Relaxed surfaces of V3Ni9Cu3Ga (P21/m)

Miller indices refer to the conventional cell with roughly a = 4.4 Å, b = 5.0 Å, c = 16.6 Å, beta = 96.4°. A slab's termination, or an adsorbate's site, needn't be the most stable one. Unless it was free, the lattice is the bulk crystal's, which may come from another functional.

A (001) slab (6 Cu, 2 Ga, 18 Ni and 6 V atoms), relaxed in r2SCAN:
32
Lattice="4.3733 0 0 0 4.9601 0 0 0 28.9157" pbc="T T F"
Ga 1.881 1.24 7.293
Cu 4.08 2.487 7.344
Cu 1.891 3.72 7.279
Cu 4.08 4.954 7.344
Ni 3.321 1.24 9.422
Ni 1.121 2.482 9.414
Ni 1.121 4.958 9.414
V 3.309 3.72 9.455
V 0.349 1.24 11.395
Ni 2.54 2.481 11.434
Ni 0.363 3.72 11.419
Ni 2.54 4.959 11.434
Ni 3.96 0 13.441
Ni 3.96 2.48 13.441
Ni 1.767 1.24 13.452
V 1.771 3.72 13.469
V 3.185 1.24 15.447
Ni 0.996 0 15.474
Ni 0.996 2.48 15.474
Ni 3.189 3.72 15.464
Ni 2.416 0.001 17.482
Ni 0.22 1.24 17.496
Ni 2.416 2.479 17.482
V 0.234 3.72 17.521
Ni 3.836 0.002 19.502
V 1.647 1.24 19.46
Ni 3.836 2.478 19.502
Ni 1.636 3.72 19.493
Cu 0.876 0.007 21.572
Cu 3.066 1.24 21.637
Cu 0.876 2.474 21.572
Ga 3.076 3.72 21.623
